Relaxed structures from a DFT study of these cases:
- an O vacancy with added H near the interface of amorphous HfO2 on amorphous InGaZn4O7
- an O vacancy near the interface of amorphous HfO2 on amorphous InGaZn4O7

They can include metastable forms and reference structures, such as a clean host or a free molecule. Learned potentials proposed many of the starting structures, and made any amorphous part.

A periodic cell (Ga11HHf40In11O156Zn44, charge +1), relaxed in r2SCAN:
263
Lattice="11 0 0 0 11 0 0 0 26.5684" pbc="T T T"
O 4.405 8.631 0.091
O 2.964 6.483 0.633
O 10.955 7.127 0.55
In 1.485 2.531 0.859
O 6.783 8.989 0.898
O 9.725 9.502 0.89
Zn 0.154 10.804 1.045
Zn 7.325 7.121 1.096
O 6.173 5.553 1.31
Zn 5.881 1.822 1.448
Zn 2.866 8.386 1.38
O 1.872 9.982 1.44
O 1.307 4.498 1.48
O 5.174 10.998 1.509
In 7.995 10.536 1.565
Zn 4.404 5.981 1.937
O 10.854 1.587 2.016
Zn 3.328 0.069 2.145
Zn 10.172 7.92 2.186
O 7.779 1.462 2.288
O 2.615 1.856 2.496
Zn 5.55 9.189 2.474
O 5.362 3.264 2.606
O 8.879 4.128 2.662
Zn 6.904 4.37 2.7
Ga 9.286 2.366 2.757
O 8.416 7.241 2.77
O 4.272 7.819 2.794
Zn 1.458 5.184 3.243
O 3.437 5.455 3.625
O 7.062 9.969 3.585
Zn 0.961 1.831 3.731
O 0.086 6.498 3.669
In 3.709 3.216 3.773
O 10.247 9.152 3.939
O 3.99 10.537 3.99
In 9.029 5.685 4.12
Zn 5.775 0.217 4.411
O 1.693 3.524 4.446
Zn 8.174 8.609 4.364
O 9.923 1.86 4.494
Ga 3.705 7.131 4.48
O 7.067 4.863 4.632
O 2.193 8.311 4.565
Zn 10.105 10.923 4.71
Ga 0.399 7.93 4.798
O 1.261 0.288 5.105
O 4.997 2.035 5.061
Ga 2.72 10.012 5.15
Zn 6.335 3.347 5.479
O 8.262 7.184 5.658
O 5.045 7.385 5.695
Zn 0.969 4.613 5.946
O 9.993 4.907 5.864
Zn 9.509 3.017 6.099
Zn 6.511 6.128 6.106
O 8.993 10.505 6.229
O 6.016 10.837 6.408
O 2.228 5.963 6.453
O 0.066 7.919 6.601
Ga 1.188 1.29 6.687
Zn 4.666 1.287 6.813
O 7.724 2.41 6.78
Zn 5.324 8.985 6.764
O 0.383 2.893 6.939
O 5.337 4.469 6.893
O 3.282 9.512 6.853
Ga 7.676 0.501 6.993
In 9.449 6.538 7.315
Zn 10.202 9.543 7.423
O 2.855 1.138 7.47
Zn 3.675 5.203 7.474
Zn 1.883 7.494 7.667
O 0.389 0.099 7.861
O 7.621 5.496 7.963
O 6.363 8.289 8.331
In 6.573 3.625 8.432
Ga 2.617 10.38 8.447
O 5.214 1.991 8.584
Zn 0.678 3.827 8.703
O 10.684 5.498 8.702
O 7.668 0.232 8.812
O 9.395 8.345 8.781
O 3.512 6.782 8.86
O 2.637 4.008 8.971
O 1.563 8.92 8.988
Zn 3.317 2.205 9.264
Zn 4.621 8.264 9.387
O 4.254 10.164 9.442
Zn 5.74 0.441 9.592
Ga 0.381 0.827 9.59
In 6.745 6.454 9.592
O 10.827 2.517 9.84
In 7.682 9.301 9.828
O 2.191 0.645 10.015
O 5.38 4.883 10.041
O 7.398 3.101 10.421
Ga 10.26 5.827 10.43
In 10.912 8.867 10.358
O 10.097 10.852 10.414
Zn 8.212 1.3 10.495
In 3.293 5.42 10.452
O 8.422 6.098 10.874
O 6.014 8.001 10.863
O 0.506 6.991 11.081
O 6.812 10.949 11.17
O 4.191 2.241 11.251
Zn 5.713 3.535 11.449
O 8.913 8.84 11.516
In 3.392 10.215 11.558
Zn 8.414 4.255 11.652
O 10.388 4.482 11.71
Zn 10.722 2.567 11.781
H 4.431 1.511 11.89
O 1.354 9.607 11.969
O 2.222 4.551 12.1
Zn 2.022 7.768 12.135
O 3.711 6.712 12.159
O 9.06 1.579 12.338
Zn 2.561 2.644 12.286
Zn 9.369 10.594 12.264
Zn 8.257 7.358 12.539
Ga 5.045 7.99 12.553
O 0.99 1.719 12.965
Zn 6.284 10.932 13.036
Zn 0.504 5.428 13.056
O 4.324 0.49 13.196
O 5.169 4.074 13.236
O 6.497 7.093 13.415
O 8.199 4.156 13.575
Zn 3.485 5.135 13.567
Zn 0.98 10.796 13.647
O 1.35 7.093 13.806
O 6.621 1.744 13.872
Ga 8.35 2.335 13.932
O 9.543 6.658 13.857
O 10.149 9.976 13.916
Zn 6.506 5.168 14.001
O 3.01 2.879 14.259
Zn 10.709 8.128 14.322
O 7.107 9.683 14.284
O 10.941 4.235 14.618
O 4.482 8.35 14.557
Hf 4.901 2.345 14.743
Zn 4.062 10.331 14.84
O 2.171 9.769 14.862
Hf 1.147 2.648 14.983
O 9.384 1.575 15.241
Hf 9.293 5.255 15.322
O 3.101 5.746 15.394
Hf 2.556 7.724 15.387
Hf 8.725 10.363 15.406
Hf 6.517 7.909 15.49
O 0.951 0.85 15.621
O 7.287 5.952 15.621
O 4.72 0.785 16.054
O 5.118 3.82 16.054
O 0.647 7.997 16.147
O 8.443 8.387 16.093
O 8.183 3.781 16.225
O 7.508 0.55 16.523
O 1.899 3.319 16.744
O 10.213 10.018 16.682
O 5.824 9.188 16.939
Hf 1.29 10.284 16.876
O 5.351 6.65 16.95
O 9.812 6.048 17.079
O 2.927 8.823 17.125
Hf 3.383 4.703 17.153
Hf 8.738 2.108 17.265
Hf 6.634 4.784 17.391
Hf 10.109 8.032 17.492
Hf 5.848 0.144 17.682
O 1.954 0.704 18.082
O 10.276 3.55 18.05
Hf 4.475 7.986 18.167
O 10.183 1.064 18.306
O 2.957 6.311 18.296
O 7.261 2.958 18.359
Hf 0.93 2.325 18.497
O 4.904 4.356 18.498
O 7.707 5.894 18.731
O 0.384 9.358 18.659
O 8.747 8.709 18.903
O 7.522 0.381 18.981
O 4.755 9.928 18.97
O 5.093 1.545 19.19
O 2.331 3.868 19.151
Hf 9.6 5.154 19.175
O 0.208 6.781 19.227
Hf 9.359 10.644 19.577
O 5.623 7.451 19.81
Hf 4.197 3.287 20.078
Hf 1.812 5.712 20.081
Hf 7.229 2.057 20.346
Hf 7.662 7.709 20.279
O 8.673 3.69 20.394
Hf 1.105 8.867 20.425
O 0.66 2.046 20.498
Hf 4.374 0.029 20.563
O 2.728 7.599 20.624
O 2.413 10.383 20.592
O 10.966 4.697 20.734
O 9.002 1.174 20.845
O 8.982 6.435 20.937
O 5.895 3.476 21.102
O 10.88 10.407 21.053
O 3.356 1.734 21.183
O 3.538 5.009 21.185
O 8.354 9.556 21.271
O 6.179 0.559 21.417
Hf 10.046 2.789 21.562
Hf 4.692 7.414 21.662
Hf 1.599 0.799 21.865
O 4.721 9.482 21.874
O 10.962 8.012 22.044
O 6.716 8.011 22.139
O 1.394 5.956 22.312
Hf 10.198 5.934 22.485
O 5.734 5.919 22.624
O 7.822 2.565 22.652
Hf 6.615 10.061 22.692
O 1.699 3.224 22.922
Hf 9.908 9.902 22.858
O 10.841 1.187 22.95
Hf 6.526 4.107 22.983
O 1.601 9.748 23.004
Hf 2.912 4.664 23.127
O 10.289 3.98 23.206
O 8.262 5.513 23.44
O 3.571 7.34 23.354
Hf 1.539 7.726 23.46
O 8.293 10.918 23.542
O 4.604 3.511 23.629
O 2.39 1.003 23.794
O 8.851 8.288 23.768
Hf 7.113 7.113 24.089
O 5.722 0.633 24.227
Hf 0.515 2.491 24.511
O 10.951 6.748 24.469
O 6.077 8.93 24.48
Hf 7.748 1.53 24.641
O 2.443 5.702 24.829
O 10.768 9.715 24.759
Hf 4.066 1.909 24.863
Zn 9.125 4.172 24.904
O 7.176 3.598 24.97
Hf 1.844 10.45 25.016
O 9.534 2.122 25.108
O 5.608 6.132 25.238
O 2.135 8.428 25.285
Hf 3.915 7.169 25.446
O 2.384 2.951 25.578
Hf 9.852 8.122 25.647
O 10.968 4.137 25.742
O 3.666 0.054 25.777
O 8.186 7.031 25.904
Hf 5.566 10.209 26.043
O 0.818 0.911 26.051
O 7.299 0.395 26.292
Zn 5.913 4.418 26.263
O 5.103 2.629 26.395
Hf 1.096 5.656 26.404

A periodic cell (Ga11HHf40In11O156Zn44, charge +3), relaxed in HSE06:
263
Lattice="11 0 0 0 11 0 0 0 26.5684" pbc="T T T"
O 4.434 8.606 0.094
O 10.975 7.117 0.534
O 2.975 6.485 0.624
In 1.515 2.518 0.849
O 6.808 8.986 0.893
O 9.746 9.502 0.88
Zn 0.193 10.796 1.035
Zn 7.338 7.106 1.069
O 6.163 5.552 1.292
Zn 2.869 8.39 1.335
Zn 5.883 1.803 1.449
O 1.33 4.48 1.475
O 1.878 9.969 1.521
In 8.014 10.533 1.526
O 5.155 10.985 1.506
Zn 4.407 6.003 1.938
O 10.886 1.592 2.005
Zn 3.329 0.065 2.208
O 7.821 1.442 2.248
Zn 10.187 7.919 2.164
Zn 5.562 9.196 2.44
O 2.623 1.869 2.504
O 5.382 3.243 2.624
O 8.892 4.13 2.625
Ga 9.31 2.373 2.702
Zn 6.914 4.369 2.659
O 8.438 7.227 2.752
O 4.279 7.84 2.82
Zn 1.462 5.165 3.241
O 3.439 5.468 3.624
O 7.036 9.97 3.582
Zn 0.97 1.854 3.731
O 0.095 6.503 3.671
In 3.716 3.219 3.759
O 10.225 9.159 3.96
In 9.057 5.67 4.075
O 3.961 10.557 4.076
Zn 8.178 8.603 4.298
Ga 3.647 7.163 4.449
Zn 5.762 0.169 4.471
O 9.925 1.899 4.46
O 1.716 3.528 4.479
O 7.102 4.863 4.591
O 2.166 8.352 4.626
Zn 10.05 10.963 4.648
Ga 0.378 7.93 4.802
O 1.216 0.301 5.133
O 4.997 2.046 5.058
Ga 2.676 10.048 5.21
Zn 6.334 3.36 5.439
O 8.223 7.196 5.637
O 4.888 7.298 5.834
O 9.977 4.922 5.859
Zn 0.986 4.596 5.996
Zn 6.539 6.144 6.005
Zn 9.476 3.026 6.058
O 8.856 10.598 6.128
O 2.169 6.046 6.386
O 5.944 10.839 6.513
O 10.991 7.941 6.605
Ga 1.105 1.28 6.708
Zn 4.59 1.329 6.782
O 7.681 2.462 6.796
O 5.341 4.531 6.825
Zn 5.211 8.969 6.894
O 3.216 9.531 6.944
Ga 7.607 0.569 7.016
O 0.321 2.892 6.991
Zn 3.917 5.755 7.124
Zn 10.012 9.555 7.225
In 9.374 6.509 7.277
O 2.788 1.141 7.458
Zn 1.86 7.598 7.602
O 0.194 0.096 7.829
O 7.537 5.59 8.028
In 6.504 3.73 8.403
O 5.147 2.092 8.539
O 6.134 8.352 8.536
Ga 2.58 10.43 8.529
O 9.149 8.421 8.625
O 10.533 5.526 8.741
O 3.483 6.866 8.744
O 7.714 0.303 8.848
Zn 0.358 3.753 8.799
O 1.528 8.951 9.034
Zn 3.227 2.391 9.177
O 2.203 3.982 9.347
Ga 0.21 0.818 9.52
Zn 5.69 0.6 9.585
In 6.654 6.522 9.662
Zn 4.405 8.313 9.741
O 4.141 10.279 9.719
O 10.321 2.355 9.835
O 2.03 0.804 9.877
In 7.479 9.394 9.867
In 10.663 8.724 10.007
O 5.255 4.985 10.065
In 3.176 5.533 10.329
O 7.262 3.21 10.428
Zn 8.15 1.479 10.472
Ga 10.189 5.836 10.479
O 10.681 10.635 10.778
O 8.362 6.113 10.912
O 6.721 0.052 11.146
O 3.971 2.235 11.14
O 0.369 7.12 11.072
O 6.086 8.093 11.069
Zn 5.5 3.469 11.378
O 8.833 8.878 11.396
In 3.395 0.222 11.51
O 3.652 7.387 11.536
H 1.032 10.305 11.536
Zn 8.36 4.281 11.674
O 10.427 4.478 11.695
Zn 10.644 2.532 11.79
Zn 1.9 7.997 12.014
O 1.774 9.992 12.132
Zn 2.501 2.941 12.183
O 2.371 4.878 12.222
Zn 9.357 10.547 12.24
O 9.007 1.507 12.317
Zn 8.274 7.397 12.539
Ga 5.123 7.73 12.636
O 1.031 1.848 12.921
Zn 0.521 5.511 13.069
Zn 6.368 10.926 13.052
O 5.196 4.04 13.22
O 4.414 0.281 13.303
O 6.549 6.906 13.469
O 8.274 4.094 13.585
O 1.414 7.234 13.69
Zn 3.527 4.904 13.811
O 6.651 1.714 13.928
O 9.566 6.639 13.851
O 10.213 9.943 13.864
Zn 0.976 10.892 13.879
Ga 8.379 2.284 13.956
Zn 6.573 4.999 14.101
O 3.039 2.885 14.223
O 7.225 9.592 14.2
O 4.486 8.271 14.344
Zn 10.717 8.104 14.356
O 0.012 4.288 14.619
Hf 4.923 2.284 14.747
Hf 1.183 2.691 14.983
O 2.2 9.764 14.981
Zn 4.124 10.228 14.956
O 9.428 1.502 15.225
Hf 9.337 5.237 15.364
Hf 2.511 7.707 15.384
Hf 8.786 10.301 15.398
O 3.094 5.753 15.452
Hf 6.583 7.847 15.501
O 1.006 0.887 15.635
O 7.351 5.895 15.673
O 5.15 3.807 16.006
O 4.742 0.788 16.085
O 0.653 7.758 16.121
O 8.461 8.349 16.118
O 8.249 3.717 16.207
O 7.566 0.466 16.508
O 10.346 9.896 16.57
O 1.923 3.333 16.732
O 5.747 9.198 16.788
O 5.399 6.647 16.924
Hf 1.366 10.31 16.954
O 9.824 6 17.142
O 2.932 8.783 17.142
Hf 3.408 4.693 17.213
Hf 8.783 2.049 17.275
Hf 6.682 4.723 17.411
Hf 10.183 7.985 17.529
Hf 5.896 0.135 17.682
O 2.042 0.747 18.085
O 10.284 3.489 18.062
Hf 4.513 7.956 18.149
O 10.255 0.977 18.25
O 7.302 2.922 18.343
O 3.026 6.307 18.336
Hf 0.956 2.332 18.505
O 4.943 4.3 18.483
O 0.431 9.352 18.642
O 7.711 5.841 18.745
O 8.784 8.691 18.888
O 4.854 9.891 18.944
O 7.584 0.394 18.952
O 2.371 3.867 19.122
O 5.132 1.512 19.175
Hf 9.601 5.12 19.203
O 0.266 6.813 19.248
Hf 9.392 10.621 19.591
O 5.657 7.447 19.802
Hf 4.223 3.252 20.091
Hf 1.84 5.696 20.114
Hf 7.695 7.707 20.289
Hf 7.26 2.034 20.359
O 8.701 3.664 20.395
Hf 1.131 8.828 20.427
O 0.694 2.028 20.486
Hf 4.404 10.994 20.535
O 2.445 10.35 20.554
O -0.001 4.678 20.716
O 2.748 7.572 20.661
O 9.045 1.162 20.828
O 9.017 6.419 20.922
O 10.915 10.378 21.044
O 5.92 3.453 21.09
O 3.387 1.694 21.158
O 3.548 4.957 21.184
O 8.393 9.536 21.25
O 6.204 0.529 21.391
Hf 10.086 2.768 21.564
Hf 4.726 7.409 21.661
Hf 1.629 0.759 21.848
O 4.74 9.47 21.866
O 10.992 7.992 22.043
O 6.742 8.016 22.136
O 1.413 5.931 22.312
Hf 10.216 5.924 22.497
O 7.832 2.538 22.631
O 5.775 5.91 22.598
Hf 6.614 10.062 22.711
Hf 9.925 9.873 22.847
O 10.879 1.176 22.928
O 1.723 3.216 22.928
Hf 6.554 4.095 22.973
O 1.643 9.727 22.97
Hf 2.936 4.65 23.137
O 10.31 3.97 23.192
O 3.598 7.294 23.344
O 8.287 5.502 23.431
Hf 1.57 7.706 23.452
O 8.314 10.894 23.529
O 4.63 3.5 23.622
O 2.421 0.988 23.764
O 8.879 8.27 23.755
Hf 7.138 7.101 24.079
O 5.751 0.602 24.2
Hf 0.547 2.472 24.503
O 10.977 6.735 24.458
O 6.085 8.908 24.475
Hf 7.772 1.512 24.626
O 10.81 9.685 24.73
O 2.464 5.693 24.834
Hf 4.091 1.893 24.852
O 7.203 3.577 24.946
Zn 9.154 4.143 24.898
Hf 1.873 10.441 24.973
O 9.559 2.103 25.085
O 5.631 6.116 25.213
O 2.182 8.427 25.261
Hf 3.94 7.152 25.437
O 2.415 2.922 25.574
Hf 9.879 8.109 25.633
O 3.69 0.032 25.743
O 0.002 4.113 25.732
O 8.211 7.028 25.888
O 0.856 0.89 26.035
Hf 5.579 10.191 26.04
Zn 5.927 4.403 26.238
O 7.305 0.379 26.271
O 5.134 2.606 26.377
Hf 1.115 5.638 26.403

A periodic cell (Ga11HHf40In11O156Zn44, charge +3), relaxed in HSE06:
263
Lattice="11 0 0 0 11 0 0 0 26.5684" pbc="T T T"
O 4.409 8.63 0.089
O 10.954 7.132 0.543
O 2.956 6.5 0.613
In 1.503 2.539 0.829
O 6.79 9.001 0.909
O 9.736 9.519 0.89
Zn 0.193 10.805 1.043
Zn 7.318 7.124 1.085
O 6.157 5.561 1.309
Zn 2.859 8.408 1.348
Zn 5.907 1.829 1.41
O 5.177 0.009 1.513
O 1.33 4.496 1.458
In 8.005 10.545 1.532
O 1.861 9.98 1.596
Zn 4.396 6.031 1.917
O 10.87 1.621 1.994
Zn 3.345 0.098 2.146
Zn 10.163 7.928 2.166
O 7.804 1.446 2.282
O 2.63 1.89 2.474
Zn 5.558 9.217 2.475
O 5.409 3.23 2.641
Ga 9.295 2.379 2.723
O 8.878 4.136 2.675
Zn 6.907 4.396 2.685
O 8.421 7.242 2.78
O 4.282 7.842 2.805
Zn 1.466 5.188 3.212
O 3.446 5.473 3.623
O 7.062 9.993 3.607
Zn 0.961 1.876 3.685
In 3.72 3.237 3.731
O 0.088 6.498 3.66
O 10.225 9.171 3.972
O 4.034 10.547 4.025
In 9.04 5.694 4.109
Zn 8.177 8.6 4.335
Zn 5.814 0.309 4.359
O 9.914 1.882 4.474
O 1.721 3.537 4.457
Ga 3.696 7.151 4.458
O 7.077 4.906 4.626
O 2.183 8.326 4.559
Zn 10.053 10.953 4.712
Ga 0.391 7.934 4.768
O 1.248 0.351 5.059
O 5.02 2.068 5.053
Ga 2.648 10.063 5.051
Zn 6.325 3.401 5.459
O 8.244 7.214 5.699
O 5.019 7.441 5.722
Zn 0.998 4.638 5.946
O 10.008 4.939 5.855
Zn 9.521 3.044 6.053
Zn 6.51 6.165 6.074
O 9.002 10.565 6.297
Zn 5.119 9.175 6.447
O 2.259 5.988 6.477
O 6.037 10.867 6.473
Ga 1.214 1.359 6.626
O 0.081 7.893 6.573
Zn 4.67 1.349 6.796
O 7.739 2.448 6.791
O 3.211 9.615 6.777
O 5.347 4.545 6.903
Ga 7.691 0.562 7.039
O 0.37 2.922 6.96
In 9.468 6.53 7.301
Zn 10.28 9.531 7.347
O 2.861 1.24 7.436
Zn 3.682 5.253 7.537
Zn 1.927 7.531 7.633
O 0.427 0.119 7.774
O 7.628 5.534 7.995
In 6.599 3.662 8.385
Ga 2.606 10.489 8.38
O 5.265 2.061 8.534
Zn 0.577 3.817 8.736
O 10.617 5.497 8.75
O 9.537 8.364 8.767
O 7.732 0.359 8.907
O 1.64 8.969 8.924
O 2.542 4.062 8.989
O 3.55 6.831 8.973
O 6.39 8.264 9.248
Zn 3.342 2.301 9.251
O 4.205 10.346 9.393
Ga 0.304 0.826 9.481
Zn 5.774 0.546 9.599
In 6.772 6.338 9.689
Zn 4.442 8.406 9.662
O 10.518 2.433 9.802
In 8.03 9.431 9.798
O 2.065 0.743 9.919
O 5.352 4.886 10.14
Zn 8.614 1.639 10.228
In 0.113 8.879 10.34
O 7.38 3.146 10.392
O 10.14 10.747 10.364
In 3.256 5.412 10.495
Ga 10.259 5.888 10.474
O 8.42 6.129 10.95
O 4.116 1.994 11.106
O 0.549 7.023 11.099
O 6.582 10.642 11.21
H 5.913 9.886 11.291
Zn 5.587 3.299 11.399
In 3.395 10.808 11.472
O 8.953 8.846 11.561
O 4.682 9.026 11.592
Zn 8.408 4.261 11.668
O 10.402 4.475 11.674
Zn 10.78 2.579 11.823
O 1.638 9.671 11.935
O 2.212 4.465 12.093
Zn 2.063 7.815 12.244
O 9.051 1.54 12.258
Zn 2.696 2.576 12.285
O 3.667 6.62 12.255
Zn 9.435 10.602 12.28
Zn 8.332 7.394 12.63
O 1.044 1.661 12.914
Ga 4.928 7.795 12.898
Zn 0.52 5.38 13.092
O 5.156 3.96 13.207
Zn 6.252 10.899 13.22
O 6.523 7 13.332
O 4.297 0.318 13.361
O 8.209 4.082 13.563
Zn 3.458 4.993 13.597
Zn 1.041 10.715 13.7
O 1.364 7.045 13.845
O 6.637 1.697 13.882
Ga 8.371 2.267 13.913
O 9.573 6.596 13.89
O 10.197 9.904 13.908
Zn 6.501 5.055 13.983
O 3.012 2.81 14.268
O 7.162 9.58 14.3
Zn 10.732 8.059 14.412
O 10.928 4.142 14.59
O 4.487 8.244 14.656
Hf 4.898 2.267 14.754
O 2.143 9.595 14.917
Hf 1.141 2.558 14.965
Zn 3.989 10.243 14.999
O 9.408 1.492 15.207
Hf 9.286 5.167 15.335
O 3.091 5.637 15.397
Hf 8.78 10.296 15.429
Hf 2.51 7.586 15.531
O 1.014 0.741 15.57
O 7.277 5.875 15.587
Hf 6.57 7.851 15.569
O 5.107 3.753 16.05
O 4.74 0.738 16.103
O 8.472 8.315 16.123
O 8.164 3.695 16.203
O 0.646 7.829 16.229
O 7.539 0.473 16.517
O 1.854 3.242 16.723
O 10.268 9.905 16.676
Hf 1.309 10.227 16.931
O 5.403 6.631 16.974
O 5.856 9.143 16.97
O 9.771 5.97 17.08
Hf 3.357 4.609 17.16
O 2.962 8.826 17.16
Hf 8.722 2.052 17.29
Hf 6.628 4.741 17.395
Hf 10.121 7.939 17.564
Hf 5.88 0.113 17.713
O 1.949 0.684 18.075
O 10.244 3.481 18.057
O 2.936 6.292 18.196
Hf 4.506 7.957 18.193
O 10.199 0.993 18.276
O 7.276 2.952 18.374
Hf 0.913 2.295 18.494
O 4.896 4.328 18.484
O 7.699 5.863 18.728
O 0.416 9.287 18.7
O 8.747 8.702 18.916
O 7.561 0.414 18.967
O 4.794 9.906 18.991
O 2.332 3.857 19.102
O 5.119 1.524 19.199
Hf 9.574 5.101 19.18
O 0.164 6.686 19.172
Hf 9.368 10.626 19.603
O 5.636 7.43 19.829
Hf 4.203 3.279 20.084
Hf 1.795 5.694 20.051
Hf 7.67 7.697 20.295
Hf 7.236 2.053 20.374
O 8.671 3.672 20.426
O 0.661 2.041 20.491
Hf 1.155 8.902 20.484
Hf 4.399 0.032 20.57
O 2.742 7.569 20.568
O 2.437 10.41 20.598
O 10.966 4.675 20.736
O 9.014 1.169 20.852
O 8.986 6.413 20.927
O 5.895 3.479 21.097
O 10.887 10.416 21.061
O 3.371 1.738 21.168
O 3.491 4.957 21.174
O 8.363 9.546 21.278
O 6.196 0.547 21.424
Hf 10.059 2.776 21.571
Hf 4.697 7.428 21.677
Hf 1.613 0.826 21.866
O 4.736 9.482 21.88
O 10.966 8.001 22.044
O 6.722 8.007 22.147
O 1.387 5.951 22.3
Hf 10.196 5.919 22.473
O 5.717 5.924 22.625
O 7.793 2.552 22.656
Hf 6.623 10.051 22.706
O 1.669 3.186 22.905
Hf 9.909 9.9 22.858
O 10.855 1.176 22.963
Hf 6.513 4.113 22.979
O 1.607 9.721 22.963
Hf 2.877 4.635 23.117
O 10.277 3.975 23.21
O 3.555 7.354 23.344
O 8.253 5.517 23.433
Hf 1.52 7.704 23.477
O 4.585 3.515 23.621
O 8.296 10.914 23.55
O 2.452 0.977 23.756
O 8.846 8.3 23.779
Hf 7.118 7.114 24.097
O 5.72 0.631 24.237
Hf 0.487 2.497 24.519
O 10.938 6.738 24.474
O 6.073 8.93 24.482
Hf 7.74 1.535 24.627
O 10.796 9.695 24.74
O 2.427 5.721 24.806
Hf 4.072 1.905 24.857
Zn 9.11 4.178 24.906
O 7.162 3.599 24.958
Hf 1.856 10.455 24.958
O 9.521 2.129 25.116
O 5.605 6.146 25.236
O 2.145 8.446 25.281
Hf 3.912 7.18 25.428
O 2.37 2.951 25.543
Hf 9.853 8.125 25.641
O 10.96 4.139 25.746
O 3.657 0.055 25.785
O 8.192 7.032 25.905
O 0.84 0.897 26.034
Hf 5.56 10.212 26.045
Zn 5.898 4.431 26.247
O 7.28 0.414 26.294
O 5.081 2.649 26.396
Hf 1.09 5.66 26.389
